Relaxed point defects in AgMgGaSe3 (Cm)

Each is one defect in a periodic cell, named by the atoms that it adds and removes. Nearby atoms may have rearranged, and its site needn't be the most stable one. Unless it was free, the lattice is the bulk crystal's, which may come from another functional.

One Se vacancy (Ag8Ga8Mg8Se23, charge +2), relaxed in r2SCAN+rVV10:
47
Lattice="2.5605 8.102 -5.4403 2.5605 -8.102 -5.4403 -11.1391 0 -5.333" pbc="T T T"
Ag -5.981 -0.004 -16.093
Se -4.917 -0.005 -13.702
Ga -5.625 -2.077 -12.522
Ga -5.623 2.066 -12.522
Ag -8.552 -4.063 -10.756
Ag -8.55 4.062 -10.75
Ag -8.598 -0.002 -10.67
Ag -1.936 -2.522 -10.455
Se 2.477 0 -10.465
Ag -1.931 2.49 -10.462
Se -4.439 -2.028 -10.441
Se -4.435 2.012 -10.443
Mg -4.973 -4.083 -9.061
Mg 1.924 -2.07 -9.055
Mg 1.93 2.069 -9.052
Mg -4.971 4.07 -9.069
Mg -4.912 -0.007 -8.983
Se -0.532 -6.063 -8.521
Se -0.534 6.063 -8.521
Se -7.45 -4.083 -8.386
Se -0.564 -2.025 -8.361
Se -7.411 -0.003 -8.365
Se -0.559 2.021 -8.363
Se -7.446 4.073 -8.384
Ga -1.22 -4.068 -7.113
Ga -8.102 -2.055 -7.145
Ga -1.311 -0.001 -7.092
Ga -8.1 2.048 -7.142
Ga -1.217 4.064 -7.117
Se -3.562 -4.269 -6.955
Se -3.559 4.273 -6.966
Se 3.194 -2.007 -6.895
Se 3.197 2.005 -6.89
Se -10.436 -2.001 -6.796
Se -3.635 0.007 -6.799
Se -10.434 1.994 -6.794
Ag -4.247 -2.198 -5.51
Ag -4.252 2.215 -5.508
Se -0.017 -4.09 -5.079
Se -6.863 -2.056 -5.076
Se -0.058 -0.001 -5.067
Se -6.864 2.044 -5.07
Se -0.019 4.089 -5.08
Mg -7.996 -0.008 -4.242
Mg -0.527 -2.051 -3.673
Mg -0.523 2.05 -3.672
Ga -3.102 0.001 -1.847

One Se vacancy (Ag8Ga8Mg8Se23), relaxed in r2SCAN+rVV10:
47
Lattice="2.5605 8.102 -5.4403 2.5605 -8.102 -5.4403 -11.1391 0 -5.333" pbc="T T T"
Mg -2.314 0.001 -14.291
Se -4.852 0.002 -13.819
Ga -5.484 -2.036 -12.511
Ga -5.486 2.038 -12.511
Ga 0.785 -0.004 -12.313
Se -7.828 -2.061 -12.211
Se -7.83 2.057 -12.21
Ag -1.388 -1.362 -11.434
Ag -1.386 1.36 -11.438
Ag 5.025 0.003 -10.88
Ag -8.573 -0.003 -10.723
Ag -8.634 4.05 -10.639
Se -4.091 -1.985 -10.535
Se 2.385 -0.001 -10.46
Se -4.091 1.987 -10.536
Se -4.37 -6.1 -10.383
Se -4.373 6.102 -10.386
Mg -4.84 0.002 -9.074
Mg -4.827 -3.973 -9.044
Mg 1.918 -2.055 -9.025
Mg 1.918 2.054 -9.026
Mg -4.82 3.975 -9.043
Se -0.666 -2.03 -8.538
Se -0.667 2.03 -8.539
Se -7.38 0 -8.353
Se -0.689 -6.175 -8.325
Se -7.364 -4.001 -8.338
Se -7.356 4.002 -8.333
Se -0.696 6.173 -8.328
Ga -1.295 -4.069 -7.187
Ga -1.281 0.001 -7.204
Ga -1.294 4.067 -7.184
Ga -8.135 -1.998 -7.056
Ga -8.129 1.997 -7.054
Se -3.644 -4.219 -6.79
Se -3.627 0.001 -6.835
Se -3.641 4.218 -6.786
Ag 2.493 -4.055 -5.313
Ag -4.288 -2.093 -5.326
Ag -4.283 2.091 -5.319
Se -0.132 -4.004 -5.065
Se -0.074 0.001 -5.117
Se -0.125 4.007 -5.066
Mg -0.73 -1.969 -3.625
Mg -0.726 1.974 -3.626
Se 0.653 -2.049 -1.469
Se 0.659 2.049 -1.472

One Se vacancy (Ag8Ga8Mg8Se23, charge -2), relaxed in r2SCAN+rVV10:
47
Lattice="2.5605 8.102 -5.4403 2.5605 -8.102 -5.4403 -11.1391 0 -5.333" pbc="T T T"
Ag -5.417 -0.009 -14.963
Mg -2.7 0.013 -14.338
Ga -5.43 -1.885 -13.137
Ga -5.37 1.875 -13.121
Ga 1.28 0.004 -12.573
Se -7.795 -2.047 -12.351
Se -7.751 2.032 -12.365
Se -1.075 0.012 -12.302
Ag -8.538 -4.049 -10.812
Ag -1.829 -2.033 -10.773
Ag -8.542 0.004 -10.847
Ag -1.822 2.059 -10.765
Ag -8.54 4.034 -10.839
Se -4.435 -1.983 -10.729
Se -4.424 1.986 -10.703
Se 2.576 0 -10.544
Se -4.426 -6.123 -10.37
Se -4.44 6.131 -10.363
Mg -4.937 -3.908 -9.168
Mg -4.889 -0.005 -9.21
Mg -4.945 3.916 -9.155
Mg 1.938 -1.988 -9.08
Mg 1.951 1.99 -9.075
Se -0.564 -6.053 -8.408
Se -7.412 -3.822 -8.412
Se -0.592 -2.006 -8.422
Se -7.411 -0.001 -8.383
Se -0.583 2.012 -8.419
Se -7.429 3.817 -8.424
Se -0.569 6.057 -8.406
Ga -1.305 -4.018 -7.119
Ga -8.148 -1.958 -7.067
Ga -1.316 0.004 -7.112
Ga -8.143 1.957 -7.065
Ga -1.304 4.021 -7.115
Se -3.656 -4.022 -6.918
Se -3.67 0.001 -6.92
Se -3.654 4.036 -6.911
Se -10.479 -1.811 -6.605
Se -10.473 1.803 -6.59
Ag -4.381 -2.02 -5.317
Ag -4.37 2.026 -5.32
Se -0.081 -4.026 -5.047
Se -0.067 0.003 -5.043
Se -0.076 4.027 -5.044
Mg -0.559 -2.015 -3.507
Mg -0.552 2.017 -3.495

One Se vacancy (Ag8Ga8Mg8Se23, charge -1, atomic moments summing to 0.6 μB), relaxed in r2SCAN+rVV10:
47
Lattice="2.5605 8.102 -5.4403 2.5605 -8.102 -5.4403 -11.1391 0 -5.333" pbc="T T T"
Mg -2.364 -0.012 -14.137
Se -4.947 -0.007 -13.824
Ga -5.518 -2.023 -12.485
Ga -5.519 2.011 -12.487
Ga 0.834 0.023 -12.272
Se -7.863 -2.088 -12.179
Se -7.862 2.084 -12.176
Ag -1.507 -1.34 -11.705
Ag -1.494 1.34 -11.679
Ag 5.066 -0.004 -10.894
Ag -8.571 -0.002 -10.722
Ag -8.628 -4.108 -10.623
Ag -8.624 4.104 -10.617
Se -4.146 -2.009 -10.501
Se -4.142 1.999 -10.503
Se -4.387 -6.151 -10.359
Se 2.478 0.004 -10.404
Se -4.388 6.139 -10.368
Mg -4.833 -4.017 -9.034
Mg 1.914 -2.034 -9.014
Mg -4.832 -0.004 -9.048
Mg 1.915 2.041 -9.012
Mg -4.829 4.01 -9.037
Se -0.671 -2.011 -8.539
Se -0.671 2.018 -8.538
Se -0.617 -6.12 -8.351
Se -7.366 -0.001 -8.353
Se -7.363 -4.04 -8.315
Se -7.359 4.029 -8.311
Se -0.627 6.137 -8.349
Ga -1.26 -4.052 -7.213
Ga -1.281 0.003 -7.199
Ga -1.26 4.065 -7.213
Ga -8.104 -2.007 -7.047
Ga -8.098 1.998 -7.041
Se -3.613 -4.212 -6.795
Se -3.625 0.003 -6.808
Se -3.613 4.213 -6.797
Ag -4.303 -2.11 -5.301
Ag -4.307 2.114 -5.299
Se -0.117 -4.03 -5.07
Se -0.073 0.003 -5.107
Se -0.113 4.039 -5.073
Mg -0.702 -1.998 -3.644
Mg -0.69 2.008 -3.645
Se 0.68 -2.045 -1.493
Se 0.686 2.039 -1.491

One Se vacancy (Ag8Ga8Mg8Se23, charge +1, atomic moments summing to 0.6 μB), relaxed in r2SCAN+rVV10:
47
Lattice="2.5605 8.102 -5.4403 2.5605 -8.102 -5.4403 -11.1391 0 -5.333" pbc="T T T"
Se -4.959 -0.004 -13.697
Ga -5.63 -2.078 -12.49
Ga -5.627 2.066 -12.489
Ag -8.565 -4.134 -10.752
Ag -8.566 4.148 -10.753
Ag 4.971 0.009 -10.724
Ag -1.91 -2.564 -10.441
Se -4.42 -2.033 -10.425
Se 2.291 -0.004 -10.442
Se -4.415 2.019 -10.425
Ag -1.903 2.541 -10.445
Mg -4.972 -4.1 -9.06
Mg 1.947 -2.063 -9.051
Mg -4.97 4.087 -9.065
Mg -4.898 -0.007 -8.965
Mg 1.954 2.055 -9.049
Se -0.568 -5.992 -8.517
Se -0.571 5.978 -8.524
Se -7.454 -4.097 -8.381
Se -0.552 -2.014 -8.35
Se -7.41 -0.003 -8.402
Se -7.451 4.089 -8.383
Se -0.546 2.008 -8.349
Ga -8.105 -2.052 -7.163
Ga -8.096 2.045 -7.162
Ga -1.204 -4.082 -7.142
Ga -1.303 -0.003 -7.103
Ga -1.203 4.074 -7.141
Se -3.564 -4.242 -6.968
Se -3.563 4.242 -6.974
Se 3.191 -2.048 -6.857
Se 3.194 2.056 -6.853
Se -10.438 -1.946 -6.815
Se -3.632 0.005 -6.787
Se -10.427 1.96 -6.812
Ag -4.246 -2.208 -5.479
Ag -4.242 2.22 -5.471
Ag 2.499 0.005 -5.384
Se -0.025 -4.087 -5.076
Se -6.887 -2.039 -5.088
Se -0.087 -0.004 -5.055
Se -6.883 2.027 -5.083
Se -0.026 4.078 -5.075
Mg -8.11 -0.006 -4.336
Mg -0.619 -2.073 -3.675
Mg -0.614 2.063 -3.67
Ga -2.366 -0.012 -1.912
